Relaxed structures from a DFT study of SiHCl2 adsorbed on Rh(211)

They can include metastable forms and reference structures, such as a clean host or a free molecule. Learned potentials proposed many of the starting structures, and made any amorphous part.

A slab (Cl2HRh72Si), relaxed in rev-vdW-DF2 with the first 36 atoms held:
76
Lattice="10.4379 0 0 -2.0876 10.227 0 0 0 25" pbc="T T F"
Rh 9.394 0.852 6
Rh 7.307 2.557 6
Rh 5.219 4.261 6
Rh 3.131 5.966 6
Rh 1.044 7.67 6
Rh -1.044 9.375 6
Rh 3.479 0 6.778
Rh 1.392 1.704 6.778
Rh -0.696 3.409 6.778
Rh 7.654 5.114 6.778
Rh 5.567 6.818 6.778
Rh 3.479 8.523 6.778
Rh 5.915 0.852 7.556
Rh 3.827 2.557 7.556
Rh 1.74 4.261 7.556
Rh -0.348 5.966 7.556
Rh 8.002 7.67 7.556
Rh 5.915 9.375 7.556
Rh 0 0 8.334
Rh 8.35 1.704 8.334
Rh 6.263 3.409 8.334
Rh 4.175 5.114 8.334
Rh 2.088 6.818 8.334
Rh 0 8.523 8.334
Rh 2.436 0.852 9.112
Rh 0.348 2.557 9.112
Rh 8.698 4.261 9.112
Rh 6.611 5.966 9.112
Rh 4.523 7.67 9.112
Rh 2.436 9.375 9.112
Rh 6.959 0 9.89
Rh 4.871 1.704 9.89
Rh 2.783 3.409 9.89
Rh 0.696 5.114 9.89
Rh -1.392 6.818 9.89
Rh 6.959 8.523 9.89
Rh 9.382 0.837 10.653
Rh 7.292 2.539 10.661
Rh 5.206 4.247 10.653
Rh 3.119 5.955 10.656
Rh 1.036 7.66 10.658
Rh -1.052 9.361 10.656
Rh 1.378 1.679 11.395
Rh 9.727 3.39 11.39
Rh 7.639 5.095 11.389
Rh 5.544 6.799 11.395
Rh 3.462 8.506 11.401
Rh 1.379 10.207 11.401
Rh 5.911 0.848 12.24
Rh 3.835 2.542 12.186
Rh 1.745 4.256 12.179
Rh -0.347 5.967 12.175
Rh 7.996 7.675 12.179
Rh 5.899 9.379 12.186
Rh 10.434 0.005 13.033
Rh 8.354 1.717 13.021
Rh 6.275 3.415 13.021
Rh 4.181 5.111 13.033
Rh 2.088 6.816 13.046
Rh -0.002 8.522 13.046
Rh 2.4 0.847 13.687
Rh 0.332 2.552 13.688
Rh 8.695 4.257 13.692
Rh 6.609 5.949 13.687
Rh 4.525 7.634 13.687
Rh 2.4 9.331 13.754
Rh 2.72 3.389 14.408
Rh 0.655 5.072 14.414
Rh 9.014 6.77 14.414
Rh 6.952 8.456 14.408
Rh 4.81 1.752 14.491
Rh 4.929 10.176 14.492
Si 2.998 10.068 15.943
Cl 4.55 1.842 16.897
H 2.29 9.215 16.938
Cl 5.06 9.919 16.897

A slab (Cl2HRh72Si), relaxed in rev-vdW-DF2 with the first 36 atoms held:
76
Lattice="10.4379 0 0 -2.0876 10.227 0 0 0 25" pbc="T T F"
Rh 9.394 0.852 6
Rh 7.307 2.557 6
Rh 5.219 4.261 6
Rh 3.131 5.966 6
Rh 1.044 7.67 6
Rh -1.044 9.375 6
Rh 3.479 0 6.778
Rh 1.392 1.704 6.778
Rh -0.696 3.409 6.778
Rh 7.654 5.114 6.778
Rh 5.567 6.818 6.778
Rh 3.479 8.523 6.778
Rh 5.915 0.852 7.556
Rh 3.827 2.557 7.556
Rh 1.74 4.261 7.556
Rh -0.348 5.966 7.556
Rh 8.002 7.67 7.556
Rh 5.915 9.375 7.556
Rh 0 0 8.334
Rh 8.35 1.704 8.334
Rh 6.263 3.409 8.334
Rh 4.175 5.114 8.334
Rh 2.088 6.818 8.334
Rh 0 8.523 8.334
Rh 2.436 0.852 9.112
Rh 0.348 2.557 9.112
Rh 8.698 4.261 9.112
Rh 6.611 5.966 9.112
Rh 4.523 7.67 9.112
Rh 2.436 9.375 9.112
Rh 6.959 0 9.89
Rh 4.871 1.704 9.89
Rh 2.783 3.409 9.89
Rh 0.696 5.114 9.89
Rh -1.392 6.818 9.89
Rh 6.959 8.523 9.89
Rh 9.385 0.838 10.656
Rh 7.295 2.544 10.657
Rh 5.211 4.251 10.658
Rh 3.123 5.951 10.658
Rh 1.032 7.652 10.658
Rh -1.055 9.362 10.661
Rh 1.382 1.689 11.388
Rh 9.718 3.391 11.398
Rh 7.638 5.093 11.401
Rh 5.555 6.798 11.408
Rh 3.468 8.494 11.404
Rh 1.377 10.201 11.397
Rh 5.92 0.846 12.178
Rh 3.829 2.554 12.178
Rh 1.734 4.264 12.18
Rh -0.367 5.974 12.2
Rh 7.999 7.669 12.212
Rh 5.913 9.37 12.176
Rh 0.015 0.006 13.022
Rh 8.357 1.7 13.033
Rh 6.259 3.395 13.038
Rh 4.17 5.112 13.044
Rh 2.086 6.82 13.036
Rh -0.005 8.523 13.031
Rh 2.434 0.842 13.695
Rh 0.351 2.538 13.688
Rh 8.7 4.233 13.69
Rh 4.5 7.664 13.704
Rh 2.425 9.367 13.695
Rh 6.584 5.901 13.753
Rh 4.834 1.661 14.416
Rh 2.753 3.363 14.416
Rh 0.685 5.053 14.412
Rh 4.817 10.211 14.442
Rh -1.366 6.768 14.481
Rh 6.912 8.555 14.494
H 6.14 9.671 15.554
Si 6.733 6.747 15.88
Cl 8.661 6.402 16.892
Cl 5.396 6.361 17.407

A slab (Cl2HRh72Si), relaxed in rev-vdW-DF2 with the first 36 atoms held:
76
Lattice="10.4379 0 0 -2.0876 10.227 0 0 0 25" pbc="T T F"
Rh 9.394 0.852 6
Rh 7.307 2.557 6
Rh 5.219 4.261 6
Rh 3.131 5.966 6
Rh 1.044 7.67 6
Rh -1.044 9.375 6
Rh 3.479 0 6.778
Rh 1.392 1.704 6.778
Rh -0.696 3.409 6.778
Rh 7.654 5.114 6.778
Rh 5.567 6.818 6.778
Rh 3.479 8.523 6.778
Rh 5.915 0.852 7.556
Rh 3.827 2.557 7.556
Rh 1.74 4.261 7.556
Rh -0.348 5.966 7.556
Rh 8.002 7.67 7.556
Rh 5.915 9.375 7.556
Rh 0 0 8.334
Rh 8.35 1.704 8.334
Rh 6.263 3.409 8.334
Rh 4.175 5.114 8.334
Rh 2.088 6.818 8.334
Rh 0 8.523 8.334
Rh 2.436 0.852 9.112
Rh 0.348 2.557 9.112
Rh 8.698 4.261 9.112
Rh 6.611 5.966 9.112
Rh 4.523 7.67 9.112
Rh 2.436 9.375 9.112
Rh 6.959 0 9.89
Rh 4.871 1.704 9.89
Rh 2.783 3.409 9.89
Rh 0.696 5.114 9.89
Rh -1.392 6.818 9.89
Rh 6.959 8.523 9.89
Rh 1.041 7.666 10.646
Rh 9.381 0.839 10.659
Rh 7.3 2.547 10.657
Rh 5.208 4.245 10.658
Rh 3.122 5.951 10.656
Rh -1.058 9.361 10.658
Rh 1.359 1.69 11.415
Rh 9.727 3.378 11.411
Rh 7.632 5.091 11.396
Rh 5.554 6.79 11.396
Rh 3.465 8.502 11.391
Rh 1.372 10.207 11.393
Rh 5.914 0.851 12.175
Rh 3.821 2.557 12.173
Rh 1.714 4.27 12.207
Rh -0.347 5.966 12.177
Rh 8.023 7.646 12.209
Rh 5.917 9.366 12.176
Rh 8.338 1.686 13.03
Rh 6.248 3.405 13.04
Rh 4.171 5.115 13.042
Rh 2.092 6.83 13.027
Rh 0.009 8.521 13.035
Rh 8.352 10.209 13.035
Rh 2.441 0.837 13.69
Rh 8.67 4.239 13.728
Rh 6.58 5.957 13.692
Rh 4.51 7.663 13.692
Rh 2.432 9.366 13.692
Rh 0.349 2.513 13.758
Rh 4.842 1.658 14.416
Rh 2.787 3.361 14.413
Rh 0.725 5.098 14.425
Rh 6.909 8.488 14.417
Rh 4.836 10.18 14.416
Rh 8.994 6.811 14.45
Si 8.874 3.892 15.911
Cl -0.232 2.282 16.394
Cl -0.411 5.723 16.598
H 7.887 3.829 17.029

A slab (Cl2HRh72Si), relaxed in rev-vdW-DF2 with the first 36 atoms held:
76
Lattice="10.4379 0 0 -2.0876 10.227 0 0 0 25" pbc="T T F"
Rh 9.394 0.852 6
Rh 7.307 2.557 6
Rh 5.219 4.261 6
Rh 3.131 5.966 6
Rh 1.044 7.67 6
Rh -1.044 9.375 6
Rh 3.479 0 6.778
Rh 1.392 1.704 6.778
Rh -0.696 3.409 6.778
Rh 7.654 5.114 6.778
Rh 5.567 6.818 6.778
Rh 3.479 8.523 6.778
Rh 5.915 0.852 7.556
Rh 3.827 2.557 7.556
Rh 1.74 4.261 7.556
Rh -0.348 5.966 7.556
Rh 8.002 7.67 7.556
Rh 5.915 9.375 7.556
Rh 0 0 8.334
Rh 8.35 1.704 8.334
Rh 6.263 3.409 8.334
Rh 4.175 5.114 8.334
Rh 2.088 6.818 8.334
Rh 0 8.523 8.334
Rh 2.436 0.852 9.112
Rh 0.348 2.557 9.112
Rh 8.698 4.261 9.112
Rh 6.611 5.966 9.112
Rh 4.523 7.67 9.112
Rh 2.436 9.375 9.112
Rh 6.959 0 9.89
Rh 4.871 1.704 9.89
Rh 2.783 3.409 9.89
Rh 0.696 5.114 9.89
Rh -1.392 6.818 9.89
Rh 6.959 8.523 9.89
Rh 9.383 0.84 10.657
Rh 7.3 2.546 10.659
Rh 5.207 4.246 10.655
Rh 3.12 5.955 10.656
Rh 1.037 7.66 10.655
Rh -1.055 9.36 10.656
Rh 1.377 1.674 11.399
Rh 9.732 3.397 11.386
Rh 7.633 5.092 11.396
Rh 5.538 6.799 11.417
Rh 3.464 8.5 11.422
Rh 1.369 10.206 11.388
Rh 5.921 0.843 12.192
Rh 3.836 2.543 12.184
Rh 1.74 4.256 12.176
Rh -0.349 5.965 12.178
Rh 7.994 7.672 12.175
Rh 5.909 9.365 12.188
Rh 10.436 0.004 13.035
Rh 8.367 1.726 13.018
Rh 6.265 3.396 13.04
Rh 4.177 5.099 13.024
Rh 2.076 6.806 13.024
Rh -0.01 8.516 13.033
Rh 2.424 0.841 13.693
Rh 0.343 2.552 13.69
Rh 8.693 4.256 13.694
Rh 6.616 5.95 13.694
Rh 2.38 9.355 13.74
Rh 4.519 7.619 13.769
Rh 4.819 1.685 14.443
Rh 2.752 3.37 14.412
Rh 0.664 5.068 14.417
Rh 9.021 6.774 14.415
Rh 6.978 8.484 14.445
Rh 4.896 10.223 14.477
H 6.195 9.724 15.501
Si 3.311 9.264 15.829
Cl 3.871 7.214 16.282
Cl 2.538 9.944 17.623

A slab (Cl2HRh72Si), relaxed in rev-vdW-DF2 with the first 36 atoms held:
76
Lattice="10.4379 0 0 -2.0876 10.227 0 0 0 25" pbc="T T F"
Rh 9.394 0.852 6
Rh 7.307 2.557 6
Rh 5.219 4.261 6
Rh 3.131 5.966 6
Rh 1.044 7.67 6
Rh -1.044 9.375 6
Rh 3.479 0 6.778
Rh 1.392 1.704 6.778
Rh -0.696 3.409 6.778
Rh 7.654 5.114 6.778
Rh 5.567 6.818 6.778
Rh 3.479 8.523 6.778
Rh 5.915 0.852 7.556
Rh 3.827 2.557 7.556
Rh 1.74 4.261 7.556
Rh -0.348 5.966 7.556
Rh 8.002 7.67 7.556
Rh 5.915 9.375 7.556
Rh 0 0 8.334
Rh 8.35 1.704 8.334
Rh 6.263 3.409 8.334
Rh 4.175 5.114 8.334
Rh 2.088 6.818 8.334
Rh 0 8.523 8.334
Rh 2.436 0.852 9.112
Rh 0.348 2.557 9.112
Rh 8.698 4.261 9.112
Rh 6.611 5.966 9.112
Rh 4.523 7.67 9.112
Rh 2.436 9.375 9.112
Rh 6.959 0 9.89
Rh 4.871 1.704 9.89
Rh 2.783 3.409 9.89
Rh 0.696 5.114 9.89
Rh -1.392 6.818 9.89
Rh 6.959 8.523 9.89
Rh 9.384 0.84 10.656
Rh 7.299 2.548 10.654
Rh 5.212 4.254 10.654
Rh 3.121 5.953 10.654
Rh 1.034 7.663 10.659
Rh -1.049 9.365 10.66
Rh 1.37 1.679 11.4
Rh 9.726 3.385 11.397
Rh 7.637 5.092 11.392
Rh 5.548 6.797 11.395
Rh 3.462 8.493 11.386
Rh 1.371 10.207 11.413
Rh 5.9 0.855 12.191
Rh 3.831 2.54 12.196
Rh 1.745 4.251 12.176
Rh -0.353 5.967 12.177
Rh 8.004 7.668 12.181
Rh 5.905 9.377 12.179
Rh 8.33 1.716 13.032
Rh 6.26 3.409 13.042
Rh 4.182 5.107 13.04
Rh 2.093 6.805 13.035
Rh -0.005 8.498 13.036
Rh 8.313 10.211 13.048
Rh 0.315 2.582 13.727
Rh 8.686 4.258 13.693
Rh 6.607 5.949 13.692
Rh 4.518 7.647 13.69
Rh 2.466 9.322 13.745
Rh 2.401 0.859 13.808
Rh 2.748 3.433 14.422
Rh 0.661 5.088 14.412
Rh 9.013 6.782 14.438
Rh 6.912 8.457 14.42
Rh 4.88 10.171 14.421
H 0.739 0.889 14.481
Rh 4.862 1.687 14.466
Si 1.132 9.816 15.517
Cl 4.361 0.973 16.827
Cl 0.113 8.638 16.897
